Relaxed structures from a DFT study of interstitial F at the 1/2⟨110⟩ edge dislocation in Rh (Fm-3m)

They can include metastable forms and reference structures, such as a clean host or a free molecule. Learned potentials proposed many of the starting structures, and made any amorphous part.

The defect in the dipole's cell (FRh744), relaxed in PBEsol with the first 502 atoms held:
745
Lattice="41.6992 0 0 0.0692 26.1953 2.3156 0 0 9.2623" pbc="T T T"
Rh 36.153 1.019 0.745
Rh 14 1.176 0.719
Rh 38.925 1.153 0.724
Rh 0.006 1.285 0.7
Rh 11.214 1.309 0.691
Rh 2.791 1.379 0.671
Rh 5.601 1.407 0.656
Rh 8.422 1.389 0.664
Rh 22.491 7.32 0.716
Rh 25.157 7.276 0.715
Rh 27.825 7.275 0.715
Rh 30.493 7.317 0.715
Rh 19.832 7.403 0.717
Rh 33.156 7.396 0.716
Rh 17.188 7.516 0.725
Rh 35.806 7.503 0.72
Rh 38.43 7.634 0.739
Rh 33.389 0.894 0.767
Rh 14.578 7.658 0.751
Rh 12.017 7.824 0.811
Rh 41.007 7.792 0.788
Rh 1.848 7.905 0.868
Rh 4.384 7.889 0.949
Rh 9.481 7.899 0.9
Rh 6.939 7.875 0.963
Rh 7.033 3.547 1.344
Rh 12.718 3.399 1.441
Rh 1.308 3.503 1.411
Rh 9.903 3.521 1.391
Rh 4.162 3.551 1.354
Rh 31.953 3.004 1.519
Rh 34.696 3.109 1.502
Rh 37.447 3.234 1.481
Rh 15.493 3.253 1.474
Rh 40.213 3.371 1.452
Rh 21.224 9.548 1.485
Rh 23.859 9.484 1.477
Rh 26.498 9.463 1.474
Rh 29.138 9.481 1.477
Rh 31.776 9.541 1.483
Rh 18.597 9.649 1.496
Rh 34.407 9.638 1.492
Rh 15.987 9.783 1.515
Rh 37.022 9.764 1.509
Rh 13.395 9.936 1.548
Rh 39.62 9.91 1.537
Rh 34.248 16.243 1.51
Rh 36.844 16.389 1.54
Rh 0.509 10.043 1.577
Rh 3.093 10.103 1.615
Rh 5.663 10.103 1.632
Rh 8.229 10.099 1.623
Rh 10.809 10.058 1.59
Rh 39.457 16.518 1.558
Rh 0.388 16.619 1.567
Rh 10.941 16.633 1.568
Rh 3.026 16.684 1.574
Rh 5.665 16.708 1.577
Rh 8.304 16.691 1.575
Rh 5.607 5.671 1.94
Rh 2.731 5.662 2.002
Rh 8.459 5.662 1.965
Rh 11.401 5.601 2.108
Rh 16.992 5.339 2.244
Rh 35.967 5.327 2.25
Rh 14.24 5.472 2.208
Rh 38.702 5.452 2.223
Rh 41.498 5.583 2.156
Rh 30.432 11.698 2.241
Rh 7.062 25.436 2.25
Rh 22.426 5.138 2.272
Rh 25.132 5.09 2.277
Rh 27.836 5.09 2.277
Rh 30.541 5.136 2.273
Rh 19.714 5.225 2.262
Rh 33.25 5.219 2.264
Rh 33.052 11.78 2.257
Rh 35.662 11.901 2.276
Rh 38.263 12.043 2.299
Rh 14.754 12.065 2.305
Rh 12.157 12.201 2.336
Rh 40.862 12.181 2.328
Rh 35.438 18.519 2.309
Rh 38.056 18.652 2.33
Rh 1.667 18.846 2.336
Rh 12.33 18.779 2.334
Rh 40.704 18.763 2.335
Rh 4.334 18.893 2.336
Rh 7.002 18.897 2.336
Rh 9.669 18.858 2.336
Rh 34.92 25 2.33
Rh 37.693 25.135 2.309
Rh 12.598 25.284 2.283
Rh 40.458 25.262 2.287
Rh 1.52 25.368 2.266
Rh 4.286 25.429 2.251
Rh 9.834 25.385 2.261
Rh 1.765 12.274 2.36
Rh 4.365 12.309 2.383
Rh 6.959 12.308 2.386
Rh 9.555 12.281 2.368
Rh 37.538 1.086 3.05
Rh 12.607 1.247 3.021
Rh 40.314 1.221 3.028
Rh 1.398 1.339 3
Rh 4.191 1.401 2.976
Rh 7.014 1.404 2.972
Rh 9.82 1.358 2.991
Rh 23.824 7.293 3.031
Rh 26.491 7.27 3.03
Rh 29.16 7.291 3.031
Rh 21.16 7.357 3.032
Rh 31.826 7.352 3.031
Rh 34.484 7.447 3.033
Rh 18.507 7.456 3.035
Rh 15.878 7.583 3.05
Rh 37.122 7.566 3.042
Rh 31.704 13.924 3.019
Rh 34.305 14.039 3.05
Rh 32.009 0.839 3.093
Rh 34.77 0.955 3.071
Rh 13.291 7.742 3.093
Rh 39.725 7.71 3.074
Rh 0.58 7.864 3.14
Rh 36.904 14.182 3.078
Rh 13.514 14.338 3.102
Rh 39.507 14.319 3.099
Rh 0.423 14.427 3.116
Rh 10.9 14.44 3.12
Rh 3.044 14.491 3.131
Rh 5.663 14.512 3.139
Rh 8.281 14.496 3.134
Rh 36.52 20.767 3.131
Rh 39.245 20.887 3.111
Rh 0.26 20.987 3.099
Rh 11.084 21.003 3.098
Rh 2.967 21.057 3.092
Rh 5.671 21.086 3.089
Rh 8.376 21.067 3.091
Rh 3.115 7.908 3.229
Rh 10.748 7.88 3.169
Rh 5.66 7.875 3.282
Rh 8.213 7.888 3.255
Rh 2.727 3.541 3.696
Rh 5.598 3.55 3.658
Rh 8.47 3.543 3.677
Rh 11.318 3.47 3.736
Rh 30.584 2.962 3.841
Rh 33.324 3.054 3.827
Rh 16.875 3.184 3.803
Rh 36.07 3.17 3.808
Rh 14.108 3.325 3.774
Rh 38.828 3.302 3.783
Rh 41.604 3.441 3.75
Rh 22.541 9.511 3.796
Rh 25.179 9.468 3.791
Rh 27.818 9.467 3.79
Rh 30.457 9.506 3.795
Rh 19.909 9.594 3.805
Rh 33.093 9.586 3.803
Rh 17.29 9.713 3.82
Rh 35.717 9.698 3.815
Rh 38.323 9.835 3.837
Rh 14.689 9.859 3.846
Rh 35.545 16.317 3.842
Rh 1.567 23.199 3.843
Rh 9.782 23.215 3.841
Rh 4.304 23.256 3.836
Rh 7.043 23.263 3.835
Rh 12.102 10.006 3.884
Rh 40.914 9.983 3.872
Rh 1.802 10.084 3.913
Rh 4.38 10.106 3.942
Rh 6.945 10.101 3.946
Rh 9.517 10.087 3.924
Rh 38.149 16.457 3.866
Rh 12.256 16.589 3.879
Rh 40.77 16.573 3.879
Rh 1.706 16.656 3.886
Rh 4.346 16.701 3.892
Rh 6.985 16.704 3.892
Rh 9.623 16.667 3.887
Rh 35.018 22.852 3.903
Rh 37.778 22.985 3.877
Rh 12.524 23.124 3.856
Rh 40.526 23.104 3.858
Rh 9.921 5.642 4.338
Rh 4.181 5.672 4.271
Rh 7.027 5.668 4.258
Rh 1.252 5.631 4.398
Rh 15.623 5.404 4.545
Rh 12.839 5.542 4.488
Rh 40.089 5.519 4.515
Rh 26.484 5.084 4.593
Rh 29.188 5.107 4.591
Rh 21.071 5.178 4.583
Rh 31.895 5.173 4.585
Rh 18.355 5.279 4.57
Rh 34.607 5.27 4.573
Rh 37.33 5.388 4.554
Rh 31.743 11.733 4.564
Rh 34.359 11.836 4.581
Rh 16.052 11.989 4.606
Rh 36.964 11.971 4.602
Rh 13.456 12.138 4.636
Rh 39.562 12.115 4.629
Rh 34.145 18.441 4.602
Rh 36.742 18.589 4.638
Rh 39.378 18.711 4.65
Rh 36.308 25.068 4.635
Rh 39.076 25.2 4.614
Rh 0.14 25.319 4.592
Rh 11.216 25.34 4.587
Rh 2.901 25.405 4.573
Rh 5.673 25.44 4.565
Rh 8.449 25.417 4.569
Rh 0.464 12.235 4.659
Rh 10.856 12.248 4.668
Rh 3.066 12.298 4.689
Rh 5.662 12.311 4.703
Rh 8.256 12.3 4.695
Rh 0.334 18.808 4.651
Rh 11.001 18.823 4.651
Rh 3 18.874 4.652
Rh 5.669 18.9 4.652
Rh 8.336 18.883 4.652
Rh 33.53 24.933 4.658
Rh 0.006 1.285 5.331
Rh 11.214 1.309 5.322
Rh 2.791 1.379 5.302
Rh 5.601 1.407 5.287
Rh 8.422 1.389 5.295
Rh 22.491 7.32 5.347
Rh 25.157 7.276 5.346
Rh 27.825 7.275 5.346
Rh 30.493 7.317 5.347
Rh 19.832 7.403 5.348
Rh 33.156 7.396 5.347
Rh 33.389 0.894 5.398
Rh 36.153 1.019 5.376
Rh 14 1.176 5.35
Rh 38.925 1.153 5.355
Rh 17.188 7.516 5.356
Rh 35.806 7.503 5.351
Rh 38.43 7.634 5.37
Rh 14.578 7.658 5.382
Rh 12.017 7.824 5.443
Rh 41.007 7.792 5.419
Rh 33.005 13.975 5.351
Rh 35.604 14.11 5.38
Rh 38.204 14.253 5.405
Rh 12.208 14.394 5.427
Rh 40.813 14.378 5.423
Rh 1.733 14.465 5.44
Rh 9.59 14.474 5.443
Rh 37.885 20.829 5.435
Rh 40.603 20.94 5.42
Rh 1.614 21.026 5.41
Rh 9.729 21.04 5.409
Rh 12.44 20.958 5.419
Rh 4.32 21.077 5.406
Rh 7.023 21.083 5.405
Rh 1.848 7.905 5.5
Rh 9.481 7.899 5.531
Rh 4.354 14.506 5.452
Rh 6.972 14.509 5.454
Rh 35.145 20.702 5.464
Rh 4.384 7.889 5.58
Rh 6.939 7.875 5.594
Rh 1.308 3.503 6.042
Rh 7.033 3.547 5.975
Rh 9.903 3.521 6.022
Rh 4.162 3.551 5.985
Rh 34.696 3.109 6.133
Rh 37.447 3.234 6.112
Rh 15.493 3.252 6.105
Rh 12.718 3.399 6.072
Rh 40.213 3.371 6.083
Rh 21.224 9.548 6.116
Rh 23.859 9.484 6.108
Rh 26.498 9.463 6.105
Rh 29.138 9.481 6.108
Rh 31.776 9.541 6.114
Rh 18.597 9.649 6.127
Rh 34.407 9.638 6.123
Rh 15.987 9.783 6.147
Rh 37.022 9.764 6.14
Rh 34.248 16.243 6.141
Rh 5.673 23.266 6.15
Rh 31.953 3.004 6.15
Rh 13.395 9.936 6.179
Rh 39.62 9.91 6.169
Rh 0.509 10.043 6.208
Rh 3.093 10.103 6.246
Rh 10.809 10.058 6.221
Rh 36.844 16.389 6.171
Rh 39.457 16.518 6.189
Rh 0.388 16.619 6.198
Rh 10.941 16.633 6.199
Rh 3.026 16.684 6.205
Rh 5.665 16.708 6.208
Rh 8.304 16.691 6.206
Rh 36.4 22.92 6.205
Rh 39.153 23.047 6.183
Rh 0.198 23.155 6.166
Rh 2.935 23.233 6.154
Rh 8.413 23.245 6.153
Rh 11.152 23.174 6.163
Rh 5.663 10.103 6.263
Rh 8.229 10.099 6.254
Rh 2.731 5.662 6.633
Rh 5.607 5.671 6.571
Rh 8.459 5.662 6.597
Rh 11.401 5.601 6.739
Rh 14.24 5.472 6.839
Rh 41.498 5.583 6.787
Rh 22.426 5.138 6.903
Rh 25.132 5.09 6.908
Rh 27.836 5.09 6.908
Rh 30.541 5.136 6.904
Rh 19.714 5.225 6.893
Rh 33.25 5.219 6.895
Rh 16.992 5.339 6.875
Rh 35.967 5.327 6.881
Rh 38.702 5.452 6.854
Rh 30.432 11.698 6.872
Rh 33.052 11.78 6.888
Rh 35.662 11.901 6.907
Rh 38.263 12.043 6.93
Rh 14.754 12.065 6.936
Rh 35.438 18.519 6.94
Rh 37.693 25.135 6.94
Rh 12.598 25.284 6.914
Rh 40.458 25.262 6.919
Rh 1.52 25.368 6.897
Rh 4.286 25.429 6.883
Rh 7.062 25.436 6.881
Rh 9.834 25.385 6.892
Rh 12.157 12.201 6.967
Rh 40.862 12.181 6.959
Rh 1.765 12.274 6.991
Rh 4.365 12.309 7.014
Rh 6.959 12.308 7.017
Rh 9.555 12.281 6.999
Rh 38.056 18.652 6.961
Rh 1.667 18.846 6.967
Rh 12.33 18.779 6.965
Rh 40.704 18.763 6.967
Rh 4.334 18.893 6.967
Rh 7.002 18.897 6.967
Rh 9.669 18.858 6.967
Rh 34.92 25 6.961
Rh 1.398 1.339 7.631
Rh 4.191 1.401 7.607
Rh 7.014 1.404 7.603
Rh 9.82 1.358 7.622
Rh 31.704 13.924 7.65
Rh 32.009 0.839 7.724
Rh 34.77 0.955 7.702
Rh 37.538 1.086 7.681
Rh 12.607 1.247 7.652
Rh 40.314 1.221 7.659
Rh 23.824 7.293 7.662
Rh 26.491 7.27 7.661
Rh 29.16 7.291 7.662
Rh 21.16 7.357 7.663
Rh 31.826 7.352 7.662
Rh 34.484 7.447 7.663
Rh 18.507 7.456 7.666
Rh 15.878 7.583 7.681
Rh 37.122 7.566 7.673
Rh 13.291 7.742 7.723
Rh 39.725 7.71 7.705
Rh 34.305 14.039 7.682
Rh 36.904 14.182 7.709
Rh 13.514 14.338 7.733
Rh 39.507 14.319 7.73
Rh 0.423 14.427 7.747
Rh 39.245 20.887 7.742
Rh 0.26 20.987 7.73
Rh 11.084 21.003 7.729
Rh 2.967 21.057 7.723
Rh 5.671 21.086 7.721
Rh 8.376 21.067 7.722
Rh 0.58 7.864 7.771
Rh 10.748 7.88 7.8
Rh 10.9 14.44 7.751
Rh 3.044 14.491 7.762
Rh 5.663 14.512 7.77
Rh 8.281 14.496 7.765
Rh 36.52 20.767 7.763
Rh 3.115 7.909 7.86
Rh 5.66 7.875 7.913
Rh 8.213 7.888 7.885
Rh 2.727 3.541 8.327
Rh 5.598 3.55 8.288
Rh 8.47 3.543 8.308
Rh 16.874 3.183 8.434
Rh 36.07 3.17 8.439
Rh 14.108 3.325 8.405
Rh 38.828 3.302 8.414
Rh 41.604 3.441 8.381
Rh 11.318 3.469 8.366
Rh 22.541 9.511 8.427
Rh 25.179 9.468 8.421
Rh 27.818 9.467 8.421
Rh 30.457 9.506 8.426
Rh 19.909 9.594 8.436
Rh 33.093 9.586 8.434
Rh 35.717 9.698 8.446
Rh 30.584 2.962 8.472
Rh 33.324 3.054 8.457
Rh 17.29 9.713 8.451
Rh 38.323 9.835 8.468
Rh 14.689 9.859 8.477
Rh 12.102 10.006 8.515
Rh 40.914 9.983 8.503
Rh 1.802 10.084 8.544
Rh 35.545 16.317 8.473
Rh 38.149 16.457 8.497
Rh 12.256 16.589 8.51
Rh 40.77 16.573 8.51
Rh 1.706 16.656 8.517
Rh 4.346 16.701 8.523
Rh 6.985 16.704 8.523
Rh 9.623 16.667 8.518
Rh 35.018 22.852 8.534
Rh 37.778 22.985 8.508
Rh 12.524 23.124 8.487
Rh 40.526 23.104 8.489
Rh 1.567 23.199 8.474
Rh 9.782 23.215 8.472
Rh 4.304 23.256 8.467
Rh 7.043 23.263 8.466
Rh 4.38 10.106 8.573
Rh 6.945 10.101 8.577
Rh 9.517 10.087 8.555
Rh 4.181 5.672 8.902
Rh 7.027 5.668 8.889
Rh 1.251 5.631 9.029
Rh 9.921 5.642 8.969
Rh 12.839 5.542 9.119
Rh 40.089 5.519 9.145
Rh 26.484 5.084 9.224
Rh 29.188 5.107 9.222
Rh 21.071 5.178 9.214
Rh 31.895 5.173 9.216
Rh 18.355 5.279 9.201
Rh 34.607 5.27 9.204
Rh 15.623 5.404 9.176
Rh 37.33 5.388 9.185
Rh 31.743 11.733 9.195
Rh 34.359 11.836 9.212
Rh 16.052 11.989 9.237
Rh 36.964 11.971 9.233
Rh 34.145 18.441 9.233
Rh 39.076 25.2 9.245
Rh 0.14 25.319 9.223
Rh 11.216 25.34 9.218
Rh 2.901 25.405 9.204
Rh 5.673 25.44 9.196
Rh 8.449 25.417 9.2
Rh 13.456 12.138 9.266
Rh 39.562 12.115 9.259
Rh 0.464 12.235 9.29
Rh 10.856 12.248 9.299
Rh 3.066 12.298 9.32
Rh 5.662 12.311 9.334
Rh 8.256 12.3 9.326
Rh 36.742 18.589 9.269
Rh 39.378 18.711 9.28
Rh 0.334 18.808 9.282
Rh 11.001 18.823 9.282
Rh 3 18.874 9.282
Rh 5.669 18.9 9.283
Rh 8.336 18.883 9.282
Rh 33.53 24.933 9.288
Rh 36.308 25.068 9.266
Rh 33.005 13.975 9.982
Rh 35.604 14.11 10.011
Rh 38.204 14.253 10.035
Rh 1.614 21.026 10.041
Rh 9.729 21.04 10.04
Rh 12.44 20.958 10.05
Rh 4.32 21.078 10.036
Rh 7.023 21.083 10.036
Rh 12.208 14.394 10.057
Rh 40.813 14.378 10.054
Rh 1.733 14.465 10.071
Rh 4.354 14.506 10.083
Rh 6.972 14.509 10.085
Rh 9.59 14.474 10.074
Rh 35.145 20.702 10.095
Rh 37.885 20.829 10.066
Rh 40.603 20.94 10.051
Rh 36.4 22.92 10.836
Rh 39.153 23.047 10.813
Rh 0.198 23.155 10.796
Rh 2.935 23.233 10.785
Rh 8.413 23.245 10.784
Rh 11.152 23.174 10.794
Rh 5.673 23.266 10.781
Rh 19.551 0.903 0.748
Rh 16.776 1.042 0.736
Rh 25.09 0.73 0.787
Rh 27.865 0.739 0.791
Rh 22.316 0.785 0.767
Rh 30.637 0.802 0.788
Rh 26.514 16.047 1.44
Rh 29.083 16.053 1.449
Rh 23.741 2.925 1.522
Rh 26.477 2.901 1.528
Rh 29.214 2.933 1.526
Rh 21.003 3.005 1.509
Rh 18.255 3.121 1.494
Rh 23.948 16.043 1.451
Rh 21.36 16.11 1.481
Rh 31.663 16.114 1.478
Rh 18.771 16.257 1.512
Rh 16.18 16.405 1.54
Rh 13.568 16.533 1.557
Rh 25.241 18.28 2.13
Rh 27.796 18.259 2.143
Rh 22.574 11.699 2.248
Rh 25.194 11.656 2.237
Rh 27.814 11.655 2.234
Rh 22.726 18.229 2.215
Rh 30.329 18.254 2.199
Rh 19.957 11.789 2.261
Rh 17.351 11.917 2.28
Rh 20.162 18.372 2.257
Rh 32.864 18.364 2.264
Rh 17.582 18.534 2.303
Rh 14.968 18.667 2.323
Rh 20.922 24.867 2.326
Rh 18.127 25.026 2.313
Rh 15.358 25.163 2.299
Rh 23.736 24.775 2.35
Rh 26.555 24.751 2.372
Rh 29.38 24.801 2.383
Rh 32.153 24.88 2.356
Rh 15.387 1.112 3.043
Rh 26.509 13.846 2.992
Rh 21.312 13.927 3.031
Rh 23.913 13.861 3.003
Rh 29.105 13.859 2.999
Rh 21.615 20.409 2.969
Rh 23.7 0.746 3.095
Rh 26.486 0.739 3.113
Rh 20.938 0.838 3.073
Rh 29.255 0.771 3.109
Rh 18.165 0.972 3.058
Rh 18.712 14.056 3.055
Rh 16.116 14.2 3.079
Rh 19.094 20.65 3.102
Rh 16.445 20.787 3.099
Rh 13.765 20.906 3.1
Rh 33.775 20.635 3.171
Rh 30.927 20.533 3.289
Rh 25.427 20.486 3.408
Rh 28.06 20.498 3.435
Rh 25.109 2.905 3.841
Rh 27.853 2.921 3.847
Rh 22.371 2.958 3.832
Rh 19.63 3.061 3.818
Rh 25.233 16.047 3.754
Rh 27.798 16.045 3.756
Rh 22.658 16.074 3.784
Rh 30.373 16.073 3.777
Rh 20.066 16.177 3.811
Rh 32.956 16.173 3.81
Rh 17.48 16.335 3.845
Rh 14.877 16.473 3.865
Rh 20.784 22.725 3.902
Rh 32.26 22.72 3.937
Rh 17.992 22.885 3.878
Rh 15.255 23.014 3.865
F 23.29 20.68 4.038
Rh 29.467 22.642 3.992
Rh 26.635 22.656 4.021
Rh 23.814 22.76 3.996
Rh 26.504 11.65 4.549
Rh 23.993 18.214 4.526
Rh 29.066 18.24 4.482
Rh 26.53 18.264 4.45
Rh 31.596 18.295 4.549
Rh 23.779 5.107 4.589
Rh 21.265 11.738 4.571
Rh 23.884 11.671 4.557
Rh 29.124 11.67 4.553
Rh 18.653 11.849 4.586
Rh 21.45 18.29 4.552
Rh 18.889 18.466 4.608
Rh 16.282 18.603 4.632
Rh 13.651 18.725 4.645
Rh 19.522 24.952 4.635
Rh 16.743 25.097 4.623
Rh 13.975 25.227 4.607
Rh 22.308 24.805 4.653
Rh 25.182 24.782 4.708
Rh 27.99 24.789 4.706
Rh 30.767 24.833 4.687
Rh 25.214 13.846 5.309
Rh 27.807 13.846 5.308
Rh 22.612 13.884 5.332
Rh 30.405 13.884 5.324
Rh 25.081 0.719 5.417
Rh 27.873 0.748 5.429
Rh 22.32 0.781 5.402
Rh 30.637 0.801 5.419
Rh 19.554 0.9 5.38
Rh 16.777 1.041 5.367
Rh 20.01 13.987 5.358
Rh 17.414 14.129 5.384
Rh 14.817 14.272 5.406
Rh 20.523 20.567 5.428
Rh 17.803 20.724 5.412
Rh 15.126 20.849 5.416
Rh 32.363 20.576 5.535
Rh 29.492 20.502 5.677
Rh 26.626 20.487 5.772
Rh 21.003 3.005 6.14
Rh 18.256 3.119 6.124
Rh 23.947 16.036 6.09
Rh 26.515 16.042 6.071
Rh 21.361 16.117 6.112
Rh 29.084 16.051 6.08
Rh 31.664 16.114 6.109
Rh 18.778 16.262 6.147
Rh 23.895 20.425 6.088
Rh 23.74 2.927 6.151
Rh 26.475 2.9 6.157
Rh 29.218 2.935 6.161
Rh 16.183 16.407 6.172
Rh 13.569 16.534 6.188
Rh 22.228 22.609 6.224
Rh 19.401 22.807 6.199
Rh 33.644 22.786 6.235
Rh 16.629 22.952 6.189
Rh 13.887 23.072 6.175
Rh 25.215 22.643 6.338
Rh 28.041 22.625 6.326
Rh 30.867 22.669 6.279
Rh 22.71 18.229 6.843
Rh 25.267 18.26 6.794
Rh 27.805 18.253 6.773
Rh 30.332 18.252 6.83
Rh 22.573 11.697 6.88
Rh 25.194 11.656 6.867
Rh 27.814 11.655 6.866
Rh 19.957 11.789 6.893
Rh 17.352 11.918 6.911
Rh 20.183 18.388 6.894
Rh 32.867 18.362 6.895
Rh 17.594 18.538 6.937
Rh 18.131 25.025 6.944
Rh 15.358 25.163 6.93
Rh 14.971 18.667 6.954
Rh 23.721 24.75 6.987
Rh 26.591 24.779 7.035
Rh 29.379 24.799 7.014
Rh 20.93 24.871 6.96
Rh 32.153 24.88 6.988
Rh 26.51 13.842 7.622
Rh 23.913 13.858 7.634
Rh 29.105 13.859 7.63
Rh 23.701 0.741 7.726
Rh 26.47 0.717 7.735
Rh 20.936 0.835 7.704
Rh 29.256 0.768 7.742
Rh 18.163 0.973 7.689
Rh 15.387 1.11 7.674
Rh 21.31 13.927 7.661
Rh 18.713 14.058 7.687
Rh 16.116 14.2 7.71
Rh 19.181 20.655 7.718
Rh 16.476 20.789 7.73
Rh 13.779 20.906 7.732
Rh 21.929 20.499 7.823
Rh 33.766 20.636 7.806
Rh 30.911 20.532 7.922
Rh 28.048 20.49 8.049
Rh 25.287 20.476 8.159
Rh 19.631 3.06 8.448
Rh 25.233 16.039 8.393
Rh 27.798 16.043 8.388
Rh 22.657 16.068 8.417
Rh 30.373 16.072 8.409
Rh 20.073 16.188 8.445
Rh 32.956 16.173 8.441
Rh 25.107 2.903 8.47
Rh 27.842 2.908 8.473
Rh 22.373 2.957 8.462
Rh 17.482 16.335 8.475
Rh 14.878 16.473 8.496
Rh 20.783 22.732 8.527
Rh 18.007 22.882 8.507
Rh 15.256 23.012 8.495
Rh 23.622 22.54 8.581
Rh 29.452 22.639 8.619
Rh 32.255 22.719 8.569
Rh 26.642 22.631 8.666
Rh 23.985 18.241 9.11
Rh 29.067 18.244 9.113
Rh 26.532 18.256 9.086
Rh 23.78 5.105 9.22
Rh 26.504 11.65 9.18
Rh 21.265 11.738 9.202
Rh 23.884 11.669 9.188
Rh 29.124 11.67 9.184
Rh 18.653 11.85 9.217
Rh 21.454 18.299 9.193
Rh 31.596 18.294 9.18
Rh 18.885 18.465 9.229
Rh 13.976 25.227 9.238
Rh 16.282 18.603 9.259
Rh 13.652 18.726 9.275
Rh 25.127 24.73 9.305
Rh 22.329 24.799 9.286
Rh 27.986 24.781 9.341
Rh 30.765 24.831 9.317
Rh 19.521 24.952 9.266
Rh 16.743 25.095 9.252
Rh 25.213 13.84 9.942
Rh 27.806 13.848 9.94
Rh 22.612 13.887 9.962
Rh 30.405 13.884 9.956
Rh 20.009 13.988 9.99
Rh 17.411 14.121 10.012
Rh 14.815 14.27 10.037
Rh 20.474 20.574 10.007
Rh 17.803 20.723 10.04
Rh 15.125 20.849 10.047
Rh 32.355 20.577 10.168
Rh 23.634 20.475 10.311
Rh 29.479 20.504 10.314
Rh 26.676 20.495 10.384
Rh 19.392 22.813 10.836
Rh 16.624 22.95 10.814
Rh 13.886 23.072 10.806
Rh 22.224 22.633 10.879
Rh 25.111 22.571 10.922
Rh 30.863 22.671 10.909
Rh 33.642 22.785 10.865
Rh 28.051 22.633 10.964
